Relaxed structures: amorphous SiO2/HfO2 with an oxide layer of 75% Nd and 25% Hg

Each slab has the added oxide between SiO2 below and HfO2 above. Learned potentials melted, quenched and relaxed it. DFT then relaxed only its middle, for up to 12 steps.

A slab (Hf24Hg2Nd6O107Si24), relaxed in r2SCAN:
163
Lattice="10.5 0 0 0 10.5 0 0 0 29" pbc="T T F"
O 3.696 0.195 5.087
O 1.957 2.213 5.125
O 0.95 10.071 5.174
O 6.264 9.827 5.287
Si 2.177 0.62 5.547
O 7.103 7.134 5.461
O 8.821 9.131 5.47
O 6.562 4.452 5.555
O 1.336 4.87 5.641
O 9.173 5.46 5.551
O 0.394 7.495 5.802
Si 5.102 0.3 5.944
O 3.919 3.954 5.9
Si 7.304 8.705 5.915
Si 2.313 3.588 5.991
Si 7.601 5.665 5.998
Si 10.387 9.056 5.958
O 5.554 1.892 6.063
Si 0.138 5.901 6.152
Si 5.445 3.518 6.358
O 2.238 0.575 7.156
O 4.855 10.169 7.428
O 2.057 3.175 7.539
O 6.982 8.707 7.529
O 10.259 9.547 7.501
O 7.612 5.646 7.62
O 0.058 5.784 7.766
O 5.776 3.847 7.947
Si 1.889 1.726 8.223
O 4.657 7.613 8.333
Si 5.565 8.991 8.293
O 0.335 1.472 8.619
Si 6.919 4.729 8.752
O 2.87 5.851 8.779
Si 10.296 10.442 8.829
Si 1.242 5.608 8.947
O 2.933 1.465 9.409
Si 4.319 6.44 9.393
O 5.724 5.611 9.546
O 8.837 0.182 9.558
O 1.003 4.188 9.765
O 5.833 9.435 9.805
O 7.864 4.109 9.856
O 0.724 9.62 9.879
O 0.704 6.473 10.265
O 4.048 7.027 10.896
Hg 8.651 7.601 10.873
Si 3.188 1.32 10.995
Si 8.668 0.607 11.132
Si 0.616 5.059 11.122
O 4.718 0.822 11.258
Si 5.748 10.084 11.269
O 8.609 2.196 11.368
Si 8.355 3.769 11.38
Si 0.857 9.807 11.507
O 2.978 2.779 11.592
O 7.254 0.016 11.713
O 2.168 0.275 11.676
O 9.663 4.661 11.668
O 9.949 0.05 11.94
O 1.707 4.951 12.286
O 6.274 6.548 12.329
Si 4.841 7.31 12.287
O 5.262 8.945 12.35
O 1.074 8.56 12.445
O 7.33 4.141 12.582
Si 2.283 3.516 12.848
O 0.985 2.698 13.365
Si 7.003 5.569 13.429
O 4.038 7.074 13.65
O 3.367 3.695 13.963
O 8.307 6.247 14.004
Nd 2.22 8.453 14.368
O 5.947 5.101 14.547
O 1.777 0.591 14.778
O 5.755 0.767 14.827
Si 0.802 1.921 14.803
O 9.716 1.534 14.853
Nd 6.204 9.131 14.953
O 1.501 6.351 15.143
Nd 6.658 2.885 15.156
Nd 3.715 5.27 15.435
Hg 9.303 10.161 15.409
Nd 9.758 6.108 15.813
O 4.265 9.01 15.916
Nd 3.667 1.046 15.982
O 1.31 2.874 16.02
O 8.244 8.53 15.979
O 8.366 3.984 16.131
O 0.767 8.483 16.066
O 4.686 3.204 16.206
O 3.022 4.677 17.733
O 10.151 4.724 17.75
O 6.398 9.908 17.653
O 6.602 2.144 17.758
O 6.342 7.412 17.813
O 2.82 9.983 17.776
O 6.408 4.654 17.918
O 9.813 7.305 17.897
O 2.916 7.413 17.859
O 9.881 9.873 17.864
O 3.03 2.106 17.994
O 9.938 2.193 17.973
Hf 1.221 3.358 18.08
Hf 8.259 3.514 18.116
Hf 1.145 8.695 18.118
Hf 4.616 8.715 18.076
Hf 8.104 8.682 18.159
Hf 4.746 3.48 18.256
Hf 6.46 0.817 19.332
Hf 9.898 0.793 19.411
Hf 10.015 6.01 19.432
Hf 2.94 6.054 19.378
Hf 6.42 6.086 19.383
Hf 2.882 0.738 19.462
O 4.678 10.175 19.511
O 1.259 4.862 19.6
O 8.262 4.948 19.561
O 1.143 10.133 19.634
O 8.124 10.155 19.59
O 4.657 4.953 19.69
O 1.208 2.17 19.824
O 1.165 7.434 19.801
O 4.67 7.473 19.811
O 8.107 7.462 19.834
O 4.799 2.187 19.855
O 8.159 2.179 19.858
O 2.93 1.044 21.518
O 6.434 1.044 21.518
O 9.933 1.044 21.519
O 2.937 6.295 21.518
O 6.439 6.294 21.514
O 9.935 6.293 21.517
O 2.938 3.571 21.718
O 6.44 3.573 21.715
O 9.938 3.572 21.716
O 2.937 8.823 21.712
O 6.436 8.822 21.709
O 9.938 8.821 21.712
Hf 1.187 2.46 22.003
Hf 4.69 2.462 22.002
Hf 8.188 2.459 22.004
Hf 1.187 7.711 21.999
Hf 4.686 7.71 21.997
Hf 8.187 7.71 21.997
Hf 2.938 5.046 23.104
Hf 6.44 5.049 23.102
Hf 9.938 5.046 23.104
Hf 2.936 10.297 23.102
Hf 6.435 10.294 23.101
Hf 9.935 10.296 23.102
O 1.184 1.091 23.476
O 4.684 1.093 23.474
O 8.185 1.093 23.479
O 1.187 3.9 23.532
O 4.691 3.902 23.529
O 8.188 3.903 23.529
O 1.188 6.341 23.473
O 4.69 6.342 23.471
O 8.187 6.345 23.475
O 1.186 9.151 23.524
O 4.687 9.15 23.525
O 8.184 9.151 23.521

A slab (Hf24Hg2Nd6O107Si24), relaxed in r2SCAN:
163
Lattice="10.5 0 0 0 10.5 0 0 0 29" pbc="T T F"
O 8.274 3.358 5.085
O 6.327 1.685 5.166
O 5.627 4.313 5.4
O 10.084 5.055 5.494
O 4.597 10.316 5.526
O 1.891 0.118 5.625
Si 6.782 3.162 5.657
O 0.167 2.249 5.799
Si 9.652 3.538 5.941
O 1.067 7.062 5.947
O 9.786 10.264 5.926
O 9.02 7.674 5.966
O 7.184 9.766 6.029
Si 5.993 0.391 6.094
O 3.303 5.57 6.242
O 3.271 8.268 6.166
Si 3.222 9.884 6.247
Si 0.534 0.724 6.329
Si 10.114 6.482 6.304
Si 8.67 9.215 6.457
Si 4.653 4.762 6.666
Si 2.508 6.942 6.659
O 6.888 3.154 7.285
O 4.352 3.371 7.502
O 9.363 3.619 7.524
O 5.704 0.952 7.618
O 5.41 5.811 7.632
O 3.261 10.345 7.798
O 9.987 6.098 7.896
O 0.81 0.624 7.958
Si 5.638 2.513 8.091
O 8.748 9.251 8.078
O 2.224 7.022 8.251
Si 9.175 4.836 8.563
O 6.569 7.898 8.576
Si 2.168 0.381 8.848
O 7.698 5.417 8.827
Si 6.348 6.304 8.832
Si 7.796 8.699 9.248
O 2.781 1.816 9.418
O 5.419 2.542 9.693
Si 2.447 6.799 9.826
O 9.84 4.435 10.006
O 1.663 9.971 10.032
O 7.14 10.012 9.99
O 3.329 5.426 10.27
Si 4.023 1.997 10.42
O 5.791 6.236 10.399
O 8.581 7.891 10.381
O 3.463 7.975 10.404
O 1.07 6.875 10.578
O 4.295 0.516 11.002
Nd 0.221 8.861 11.181
Si 4.514 5.741 11.34
Si 7.68 10.243 11.465
Si 9.537 4.516 11.6
O 3.922 2.981 11.691
O 9.09 0.449 11.781
O 7.969 4.299 11.843
Si 3.401 8.241 12.017
O 6.517 0.666 12.28
O 9.74 6.018 12.318
Si 4.906 0.121 12.437
O 10.439 3.453 12.51
O 5.375 4.994 12.499
O 3.826 6.715 12.526
Nd 7.455 6.679 12.509
O 4.782 9.01 12.461
O 7.82 9.055 12.6
O 2.036 8.707 12.668
Nd 6.454 3.071 13.138
Hg 2.855 3.5 13.313
O 4.315 0.796 13.727
Hg 0.492 6.653 13.81
Hf 8.399 0.169 13.914
O 8.589 2.226 14.035
Si 10.002 3.05 14.048
O 7.14 4.88 14.52
O 6.659 7.527 14.547
Nd 4.975 5.973 14.77
O 9.906 4.444 14.902
O 2.242 4.592 14.854
O 0.54 2.2 14.969
O 5.276 2.774 15.134
O 9.487 9.647 15.071
O 6.886 10.396 15.065
O 1.052 7.452 15.528
Nd 4.726 0.238 15.936
O 3.701 7.341 16.043
Hf 7.702 8.561 16.093
Hf 8.297 4.879 16.183
Si 2.302 8.148 16.241
O 2.43 9.764 16.155
Hf 1.096 3.892 16.414
O 8.347 6.74 16.542
Si 5.455 3.32 16.645
Nd 0.325 0.458 16.764
O 4.496 4.639 16.761
O 6.964 3.688 17.049
O 6.056 9.038 17.12
O 9.761 3.888 17.387
O 1.838 2.401 17.475
O 5.16 1.965 17.553
O 9.01 9.214 17.613
O 2.122 7.759 17.838
O 1.914 4.947 17.94
Hf 3.595 6.194 18.075
O 5.568 6.622 18.176
O 9.204 1.262 18.472
O 0.815 10.401 18.916
O 4.34 10.159 19.014
Hf 5.704 8.619 19.075
Hf 9.018 3.168 19.204
Hf 2.333 3.426 19.306
O 7.829 4.827 19.258
Hf 5.578 1.222 19.429
Hf 9.172 9.923 19.371
O 4.033 4.867 19.496
Hf 1.991 8.956 19.473
O 7.049 10.178 19.474
Hf 6.151 5.531 19.77
O 3.836 7.671 19.803
O 3.846 2.243 19.933
O 7.225 2.348 19.931
O 0.444 2.918 19.9
O 7.089 7.399 19.989
O 0.335 8.072 19.953
O 2.117 3.808 21.532
O 5.618 3.812 21.534
O 9.109 3.813 21.535
O 2.116 9.057 21.528
O 5.618 9.061 21.529
O 9.108 9.061 21.529
O 2.12 1.282 21.723
O 5.622 1.284 21.729
O 9.119 1.285 21.727
O 2.119 6.531 21.725
O 5.619 6.534 21.729
O 9.118 6.534 21.727
Hf 0.37 2.397 22.015
Hf 3.87 2.397 22.015
Hf 7.369 2.402 22.018
Hf 0.37 7.645 22.011
Hf 3.871 7.646 22.012
Hf 7.369 7.651 22.015
Hf 2.119 5.061 23.115
Hf 5.62 5.062 23.119
Hf 9.118 5.063 23.118
Hf 2.12 10.31 23.11
Hf 5.62 10.311 23.114
Hf 9.118 10.312 23.113
O 0.371 0.957 23.54
O 3.869 0.957 23.541
O 7.37 0.959 23.541
O 0.368 3.767 23.486
O 3.869 3.766 23.488
O 7.367 3.768 23.496
O 0.37 6.209 23.541
O 3.869 6.209 23.542
O 7.371 6.21 23.543
O 0.367 9.016 23.48
O 3.869 9.016 23.483
O 7.367 9.018 23.491

A slab (Hf24Hg2Nd6O107Si24), relaxed in r2SCAN:
163
Lattice="10.5 0 0 0 10.5 0 0 0 30" pbc="T T F"
O 10.432 10.447 5.315
O 2.629 0.649 5.416
O 0.204 5.222 5.413
O 7.85 9.579 5.438
O 2.8 4.302 5.533
O 0.784 2.546 5.594
O 5.471 4.987 5.645
O 8.093 5.905 5.604
O 6.049 7.687 5.798
O 9.876 7.841 5.767
O 5.212 10.276 5.812
Si 1.084 0.961 5.897
Si 1.238 4.073 5.994
Si 9.383 9.387 6.008
O 4.524 2.376 6.128
Si 6.55 6.152 6.111
Si 9.622 6.257 6.114
Si 4.257 4.004 6.228
Si 6.425 9.243 6.196
Si 4.026 0.804 6.285
O 1.032 0.646 7.484
O 1.184 4.244 7.606
O 9.28 9.691 7.613
O 6.723 6.075 7.706
O 9.85 6.064 7.732
O 3.598 0.367 7.818
O 4.113 4.438 7.785
O 6.734 9.429 7.798
Si 2.177 0.593 8.607
Si 0.467 5.274 8.626
Si 8.024 10.09 8.562
O 7.815 1.216 8.652
O 5.628 2.714 8.932
O 7.885 3.99 8.938
O 1.482 6.597 8.879
Si 7.203 5.486 9.117
Si 4.736 4.04 9.216
O 1.813 9.531 9.177
Si 7.2 2.545 9.348
Si 1.442 8.02 9.737
O 2.186 1.688 9.757
O 5.773 5.129 9.909
O 8.059 6.597 9.902
O 10.451 4.694 9.999
O 8.138 9.316 9.979
O 10.389 8.017 10.297
O 3.636 3.772 10.36
Si 8.802 7.923 10.553
O 7.278 2.354 10.943
O 2.519 7.759 10.897
Si 2.628 2.646 10.992
O 1.323 3.312 11.632
Si 0.093 4.387 11.596
O 9.184 3.75 12.03
O 3.555 1.897 12.098
O 8.514 7.818 12.137
Si 8.236 2.464 12.277
Si 2.938 8.286 12.371
O 2.744 9.922 12.369
O 9.215 1.188 12.45
O 0.333 5.681 12.527
O 4.457 7.958 12.732
Nd 5.287 4.263 12.858
O 3.426 5.269 12.861
Si 3.554 0.575 13.138
O 7.163 2.708 13.447
O 1.806 7.677 13.39
Nd 6.503 8.519 13.385
O 5.025 0.165 13.625
Hf 10.118 7.515 13.66
O 10.208 9.487 13.718
Si 9.313 0.326 13.859
O 6.36 5.966 13.992
Hf 1.98 5.628 14.072
O 7.754 10.369 14.096
O 2.656 1.077 14.434
O 1.616 3.652 14.429
O 4.338 3.057 14.736
O 8.282 7.444 14.757
Si 2.765 2.651 15.004
O 9.806 1.273 15.069
O 8.58 4.796 15.095
Si 7.565 5.993 15.111
Nd 6.373 1.433 15.232
O 0.332 6.434 15.164
O 2.824 6.081 15.84
Nd 9.828 3.289 16.177
Hg 4.715 5.999 16.344
O 2.261 2.44 16.505
Hg 8.779 9.391 16.528
O 6.748 6.167 16.587
O 6.755 10.046 16.658
O 7.55 2.712 16.757
O 0.205 8.823 16.752
Nd 1.752 10.457 16.982
Nd 1.157 6.79 17.434
O 0.578 4.351 18.038
O 2.699 8.432 18.04
O 0.472 1.553 18.07
O 3.31 4.569 18.249
O 8.449 4.769 18.422
O 3.152 1.133 18.454
Hf 2.192 2.96 18.518
O 8.378 0.966 18.618
O 7.825 8.14 18.561
Hf 7.348 2.886 18.708
Hf 6.992 6.209 18.749
Hf 6.817 10.139 18.695
O 5.895 1.499 19.137
O 6.009 4.383 19.171
O 5.064 6.764 19.195
O 10.249 6.663 19.426
O 5.016 9.663 19.441
Hf 10.037 4.617 19.75
O 10.31 9.713 19.724
Hf 10.039 1.192 19.762
Hf 3.583 8.218 19.805
Hf 4.181 4.951 19.998
Hf 4.115 0.943 20.136
O 8.872 2.917 20.123
O 2.636 6.4 20.245
Hf 9.143 8.207 20.196
O 0.986 2.93 20.279
O 3.559 2.936 20.326
O 2.615 9.948 20.449
O 7.706 9.795 20.508
O 7.792 6.497 20.596
O 5.387 8.271 21.73
O 0.223 4.892 21.802
O 5.397 5.017 21.819
O 0.265 0.994 21.92
O 0.221 8.058 21.899
O 2.798 8.161 21.994
O 2.815 1.043 22.139
O 5.61 1.196 22.051
O 2.875 4.699 22.053
Hf 1.975 2.907 22.28
O 8.07 4.4 22.343
Hf 1.768 6.362 22.299
Hf 6.801 9.856 22.287
Hf 1.686 9.858 22.363
Hf 7.011 6.226 22.47
O 8.046 8.252 22.514
O 8.121 0.768 22.939
Hf 6.922 2.705 23.429
Hf 4.285 8.134 23.408
Hf 9.649 4.585 23.527
Hf 4.404 4.835 23.562
Hf 9.707 7.927 23.564
Hf 4.337 0.948 23.66
Hf 9.882 1.248 23.66
O 3.561 2.912 23.731
O 0.645 2.911 23.806
O 5.633 6.664 23.844
O 0.455 6.338 23.868
O 3.141 6.452 23.897
O 5.58 9.671 23.856
O 8.515 6.278 23.987
O 0.053 9.822 24.012
O 3.03 9.795 23.97
O 6.093 4.191 24.348
O 8.732 2.858 24.369
O 5.862 1.638 24.668

A slab (Hf24Hg2Nd6O107Si24), relaxed in r2SCAN:
163
Lattice="10.5 0 0 0 10.5 0 0 0 29" pbc="T T F"
O 8.019 7.15 5.069
O 6.321 9.27 5.174
O 5.318 6.712 5.321
O 8.17 0.663 5.524
O 4.869 4.063 5.462
Si 6.573 7.713 5.647
O 5.598 1.404 5.696
O 0.346 6.641 5.716
O 3.066 2.214 5.874
Si 6.651 0.181 5.961
O 2.818 5.676 5.967
O 0.367 1.914 6.112
Si 4.449 5.534 6.061
Si 9.285 6.987 6.107
Si 4.62 2.615 6.194
O 8.524 3.012 6.293
Si 9.27 1.555 6.389
O 1.88 10.378 6.439
Si 1.857 1.486 6.671
Si 1.638 6.504 6.718
O 9.398 8.479 6.76
O 8.886 5.684 6.99
O 2.342 7.92 7.038
O 6.735 7.722 7.267
Si 8.494 4.187 7.406
O 6.513 10.289 7.559
O 9.37 0.597 7.713
O 4.791 5.529 7.657
Si 1.972 9.331 7.673
O 4.869 2.918 7.795
Si 9.541 9.507 8.016
O 7.057 4.287 8.106
O 1.124 5.967 8.184
O 2.27 1.735 8.259
O 9.59 3.572 8.434
Si 6.81 8.898 8.377
Si 5.484 4.293 8.451
O 0.569 9.319 8.509
O 3.149 9.835 8.665
O 8.308 9.055 9.029
Si 2.728 0.732 9.437
O 5.634 8.444 9.424
O 3.219 6.725 9.645
Si 1.65 6.144 9.727
Si 9.961 4.26 9.923
O 9.02 5.564 9.979
O 5.38 4.313 10.055
O 1.065 4.683 10.222
O 1.408 0.561 10.345
Si 4.424 7.677 10.259
O 3.964 0.948 10.469
O 1.02 7.222 10.75
O 9.596 3.187 11.083
O 5.23 6.64 11.221
O 3.806 8.839 11.2
Hg 8.255 6.843 11.396
Si 5.074 5.027 11.488
Si 4.008 10.367 11.726
Si 1.143 0.185 11.889
O 3.674 4.526 12.019
O 0.295 9.336 12
Si 0.624 7.767 12.251
Hg 6.886 8.815 12.422
O 5.415 0.055 12.475
O 2.641 0.161 12.598
O 0.351 1.387 12.557
Si 9.939 2.766 12.617
O 6.28 4.762 12.628
O 9.89 6.91 12.835
O 0.549 3.696 13.342
O 8.591 2.336 13.399
O 1.765 7.573 13.375
Nd 6.355 1.934 13.602
Nd 2.297 5.331 13.602
Si 6.108 5.249 14.242
O 4.588 5.785 14.358
Nd 1.712 1.968 14.689
O 0.59 0.031 14.804
O 4.067 1.522 14.81
O 6.308 3.808 15.012
O 7.042 6.345 15.02
O 6.647 0.412 15.256
O 2.14 4.101 15.609
O 9.209 8.526 15.598
Nd 1.325 8.713 15.841
O 3.8 9.14 15.754
O 10.29 5.295 15.877
Hf 4.845 0.323 16.116
Nd 9.099 0.35 16.076
O 2.337 6.521 16.073
Nd 4.699 7.086 16.29
O 0.093 2.249 16.355
Hf 8.826 6.822 16.399
Si 1.381 5.257 16.463
Hf 6.325 3.571 17.073
O 8.068 2.292 17.213
O 5.111 2.004 17.346
O 8.07 4.904 17.323
Hf 9.784 3.677 17.364
O 5.083 5.059 17.449
O 0.128 7.274 17.443
O 0.547 10.199 17.495
O 1.014 4.864 18.005
O 7.85 7.323 18.127
O 4.335 10.279 18.171
O 7.912 10.367 18.253
O 4.195 7.265 18.524
O 6.616 3.465 19.125
Hf 4.33 1.674 19.246
Hf 7.926 1.741 19.229
O 3.609 3.447 19.181
O 9.186 3.444 19.268
Hf 0.753 6.915 19.308
Hf 7.858 5.137 19.434
Hf 4.286 5.277 19.374
O 2.046 8.568 19.429
Hf 0.775 10.199 19.433
Hf 7.937 8.843 19.473
Hf 4.126 8.934 19.599
O 9.975 8.6 19.726
O 2.622 0.721 19.948
O 9.628 0.863 20
O 6.11 1.089 20.029
O 2.512 6.037 20.026
O 9.557 6.059 20.017
O 6.044 8.642 19.965
O 6.11 5.911 20.051
O 0.839 4.731 21.629
O 4.335 4.733 21.632
O 7.844 4.735 21.631
O 0.834 9.982 21.624
O 4.344 9.983 21.625
O 7.839 9.985 21.624
O 0.843 2.01 21.812
O 4.338 2.011 21.818
O 7.84 2.01 21.818
O 0.84 7.257 21.822
O 4.339 7.259 21.82
O 7.838 7.259 21.82
Hf 2.589 0.893 22.103
Hf 6.089 0.894 22.106
Hf 9.591 0.891 22.105
Hf 2.589 6.14 22.114
Hf 6.088 6.143 22.111
Hf 9.589 6.141 22.114
Hf 0.842 3.475 23.21
Hf 4.338 3.476 23.213
Hf 7.842 3.476 23.211
Hf 0.839 8.726 23.209
Hf 4.34 8.728 23.209
Hf 7.839 8.73 23.209
O 2.589 2.323 23.638
O 6.089 2.329 23.634
O 9.593 2.326 23.631
O 2.585 4.766 23.588
O 6.089 4.769 23.582
O 9.594 4.769 23.589
O 2.591 7.577 23.64
O 6.088 7.58 23.638
O 9.587 7.579 23.637
O 2.587 10.017 23.571
O 6.091 10.023 23.581
O 9.588 10.02 23.579

A slab (Hf24Hg2Nd6O107Si24), relaxed in r2SCAN:
163
Lattice="10.5 0 0 0 10.5 0 0 0 29" pbc="T T F"
O 1.223 1.496 5.199
O 0.797 4.043 5.191
O 8.543 4.627 5.167
O 10.306 6.548 5.189
O 5.775 4.204 5.428
O 3.434 2.932 5.483
O 0.224 9.252 5.527
Si 10.056 5 5.672
Si 1.808 2.898 5.807
Si 1.114 0.074 5.98
Si 7.151 4.893 5.991
O 6.842 6.506 6.023
O 2.092 7.518 6.02
O 2.669 10.062 6.033
Si 0.482 7.724 6.072
O 4.549 8.046 6.329
Si 4.738 3.371 6.385
Si 3.081 8.616 6.667
Si 5.918 7.465 6.96
O 5.706 2.26 7.156
O 0.391 0.531 7.348
O 10.038 4.964 7.303
O 1.788 3.089 7.445
O 7.397 4.171 7.438
O 6.677 8.809 7.442
O 8.363 1.619 7.533
O 4.088 4.281 7.582
O 0.072 7.45 7.647
Si 7.131 2.637 7.923
Si 9.507 0.617 8.155
O 2.691 8.867 8.233
Si 2.647 4.184 8.317
O 1.87 5.605 8.307
Si 0.286 5.98 8.328
O 5.611 6.534 8.253
O 8.942 9.605 8.26
Si 7.537 9.067 8.788
O 2.773 0.864 9.467
Hg 4.696 7.747 9.534
O 9.701 1.295 9.645
O 7.189 2.564 9.552
O 7.82 7.735 9.725
Si 2.536 9.732 9.671
O 6.734 10.081 9.705
O 2.696 3.536 9.803
O 10.167 5.851 9.78
Si 8.525 2.194 10.44
O 1.143 9.492 10.375
Si 2.827 2.092 10.513
O 3.859 9.288 10.59
O 9.24 3.578 10.844
Si 9.631 5.108 11.109
O 4.315 2.09 11.248
Si 7.844 7.475 11.324
O 8.179 1.201 11.638
O 8.344 5.961 11.606
Nd 5.986 0.185 11.723
O 1.727 1.904 11.722
O 2.717 6.268 11.829
Nd 10.194 10.263 11.916
O 6.416 7.692 12.116
O 0.319 5.162 12.186
O 8.664 8.579 12.189
Hg 4.591 6.799 12.27
Si 4.581 2.692 12.796
Si 1.479 6.1 12.829
O 4.402 4.241 13.009
O 5.939 2.025 13.266
O 0.853 7.558 13.255
Si 1.853 1.729 13.391
O 3.482 1.717 13.63
O 1.161 0.287 13.679
O 5.974 9.9 13.884
O 8.95 0.535 14.173
O 1.136 2.867 14.217
O 9.01 3.441 14.182
O 1.83 5.362 14.242
Nd 7.54 8.5 14.399
Si 8.623 2.001 14.768
O 5.356 7.072 14.929
Si 0.423 7.538 14.859
Nd 3.941 5.073 15.094
O 9.975 6.238 15.063
O 9.972 8.838 15.101
Hf 0.056 4.311 15.22
Nd 5.257 0.958 15.4
O 7.236 2.134 15.644
Hf 0.242 0.198 15.681
O 1.83 7.744 15.666
O 4.19 3.027 15.971
O 9.669 1.885 16.122
O 1.986 0.988 16.207
O 6.651 9.202 16.713
Hf 5.285 7.681 16.814
O 1.402 4.087 16.854
O 9.317 4.317 17.048
O 3.425 8.856 17.111
Hf 2.703 2.479 17.245
O 3.489 6.288 17.2
O 6.382 6.145 17.329
Si 2.265 7.526 17.293
Hf 8.053 2.737 17.495
O 10.481 10.137 17.625
O 0.764 6.932 17.708
O 4.079 0.996 17.974
O 6.872 1.107 18.115
O 6.714 3.644 18.622
Hf 0.172 4.13 18.618
O 3.928 3.56 18.716
O 1.334 2.4 18.818
Hf 7.032 9.572 18.783
O 8.006 7.762 18.892
O 5.354 8.319 18.869
O 9.379 2.482 18.965
O 2.658 7.672 19.046
Hf 3.64 9.557 19.037
Hf 5.345 2.112 19.135
Hf 7.174 5.874 19.098
Hf 0.102 0.834 19.212
Hf 3.513 5.643 19.207
Nd 10.235 7.822 19.428
O 9.093 5.294 19.651
O 5.376 0.04 19.839
O 1.703 5.052 19.757
O 1.809 10.234 19.772
O 8.889 10.161 19.768
O 5.363 5.476 19.873
O 3.605 1.249 21.414
O 7.11 1.249 21.415
O 0.098 1.253 21.42
O 0.108 6.505 21.428
O 3.614 6.504 21.42
O 7.109 6.502 21.424
O 0.106 3.979 21.618
O 3.609 3.976 21.605
O 7.108 3.974 21.614
O 0.104 9.224 21.62
O 3.605 9.224 21.613
O 7.108 9.221 21.616
Hf 1.859 5.095 21.904
Hf 5.359 5.093 21.902
Hf 8.856 5.094 21.91
Hf 1.855 10.341 21.903
Hf 5.357 10.338 21.897
Hf 8.854 10.341 21.904
Hf 0.105 2.506 23.004
Hf 3.607 2.506 22.996
Hf 7.106 2.502 23.001
Hf 0.106 7.757 23.014
Hf 3.607 7.755 23.007
Hf 7.106 7.754 23.01
O 1.854 1.214 23.371
O 5.357 1.21 23.366
O 8.852 1.211 23.377
O 1.86 3.654 23.426
O 5.354 3.652 23.427
O 8.854 3.653 23.434
O 1.865 6.463 23.379
O 5.358 6.46 23.38
O 8.855 6.462 23.386
O 1.856 8.906 23.434
O 5.356 8.904 23.43
O 8.854 8.905 23.438

A slab (Hf24Hg2Nd6O107Si24), relaxed in r2SCAN:
163
Lattice="10.5 0 0 0 10.5 0 0 0 29" pbc="T T F"
O 4.267 8.167 5.034
O 5.078 5.465 5.088
O 4.216 2.88 5.162
O 3.462 0.288 5.277
O 9.48 2.924 5.474
O 6.843 3.628 5.526
O 1.594 2.156 5.556
Si 5.203 6.975 5.713
O 1.657 8.867 5.673
Si 3.172 1.799 5.833
Si 5.261 3.991 5.787
O 6.788 7.422 5.816
Si 3.259 9.254 5.784
O 10.28 0.239 5.909
O 8.656 5.58 5.997
O 9.494 8.159 6.045
Si 0.085 1.847 6.105
Si 8.335 3.964 6.101
Si 0.212 9.227 6.396
Si 8.275 7.118 6.477
O 4.516 6.729 7.153
O 3.427 1.845 7.444
O 4.916 3.97 7.4
O 3.715 9.208 7.355
O 0.013 2.103 7.707
O 8.313 3.641 7.682
O 0.502 9.185 8.015
O 8.092 7.309 8.097
Si 3.869 7.798 8.152
Si 4.4 2.756 8.373
Si 9.313 2.744 8.575
O 2.362 7.375 8.58
O 8.293 1.374 8.75
O 5.733 1.923 8.768
Si 1.038 8.13 9.102
O 10.415 6.98 9.335
O 4.853 8.062 9.44
Si 8.866 7.474 9.502
Si 6.909 1.177 9.555
O 3.641 3.071 9.756
O 8.926 9.084 9.832
O 6.225 10.282 10.014
O 9.593 3.282 10.051
O 1.043 9.17 10.357
O 8.177 6.625 10.672
Si 5.446 8.991 10.651
Si 10.061 9.783 10.768
O 9.973 0.896 10.905
O 7.491 1.844 11.023
Si 9.178 2.278 11.293
Si 3.508 3.258 11.384
O 2.596 4.634 11.469
O 4.157 9.416 11.57
O 6.542 8.344 11.658
O 5.038 3.618 11.928
Si 7.331 6.945 12.041
O 2.688 7.231 12.027
O 6.101 5.904 12.129
O 9.789 9.178 12.225
O 3.014 2.109 12.363
Si 2.576 5.729 12.647
Si 3.112 8.699 12.595
O 9.183 3.045 12.663
Hg 6.475 1.527 12.802
O 1.864 9.695 12.941
Si 5.445 4.759 13.032
O 8.26 6.784 13.345
Si 0.266 9.688 13.418
O 3.952 5.341 13.566
O 1.368 5.599 13.706
O 10.323 0.686 13.758
O 3.762 8.465 14.046
O 6.364 4.2 14.214
Nd 9.575 4.828 14.201
O 5.595 1.232 14.526
O 0.047 8.555 14.521
Nd 3.155 1.394 14.609
O 1.267 2.983 15.145
O 6.125 8.159 15.231
Nd 8.354 8.236 15.451
Si 4.593 8.353 15.485
Hf 10.403 1.448 15.612
Nd 2.636 4.786 15.619
O 1.542 0.269 15.75
Nd 6.479 2.744 16.039
O 9.016 3.054 15.972
O 9.602 6.256 16
O 4.06 3.112 16.143
Nd 1.666 8.597 16.111
O 9.051 10.419 16.133
O 3.744 7.072 16.183
O 3.994 9.736 16.189
O 10.443 1.466 17.813
O 7.577 4.431 17.814
O 0.111 8.721 17.802
O 5.248 1.47 17.911
O 2.436 5.053 17.884
O 7.904 8.592 17.878
O 7.84 1.471 17.998
O 5.003 4.917 18.046
O 2.722 1.417 18.082
Hg 9.2 6.431 18.058
O 5.201 8.408 18.074
Hf 9.048 3.084 18.175
O 2.687 8.452 18.226
Hf 9.199 10.188 18.185
Hf 3.988 3.107 18.327
Hf 4.046 10.178 18.319
Hf 4.051 6.734 18.373
O 0.205 3.459 19.31
Hf 1.325 1.491 19.486
Hf 6.554 4.9 19.532
Hf 6.681 8.404 19.498
Hf 6.58 1.398 19.597
Hf 1.417 5.054 19.633
O 0.314 6.695 19.627
Hf 1.228 8.559 19.586
O 5.444 3.138 19.797
O 5.516 6.667 19.791
O 5.465 10.19 19.774
O 0.163 10.31 19.763
O 7.979 6.606 19.928
O 8.037 3.142 20.01
O 2.707 3.229 19.974
O 2.848 6.604 20.034
O 2.715 10.242 19.993
O 7.993 10.195 19.965
O 1.617 1.437 21.663
O 6.867 1.434 21.663
O 1.617 4.935 21.665
O 6.865 4.936 21.665
O 1.617 8.436 21.662
O 6.867 8.432 21.662
O 4.145 1.437 21.864
O 9.397 1.433 21.863
O 4.145 4.939 21.863
O 9.395 4.931 21.864
O 4.146 8.437 21.861
O 9.396 8.434 21.861
Hf 3.035 3.187 22.148
Hf 8.284 3.182 22.149
Hf 3.034 6.688 22.148
Hf 8.285 6.683 22.148
Hf 3.034 10.186 22.148
Hf 8.285 10.185 22.148
Hf 0.37 8.432 23.249
Hf 5.622 8.435 23.249
Hf 0.373 1.432 23.251
Hf 5.62 1.435 23.25
Hf 0.371 4.931 23.25
Hf 5.62 4.936 23.251
O 1.668 3.184 23.621
O 6.915 3.184 23.62
O 1.669 6.686 23.622
O 6.919 6.687 23.622
O 1.668 10.184 23.621
O 6.917 10.187 23.619
O 4.474 3.188 23.676
O 9.727 3.181 23.675
O 4.477 6.689 23.675
O 9.728 6.683 23.673
O 4.476 10.185 23.675
O 9.727 10.182 23.674
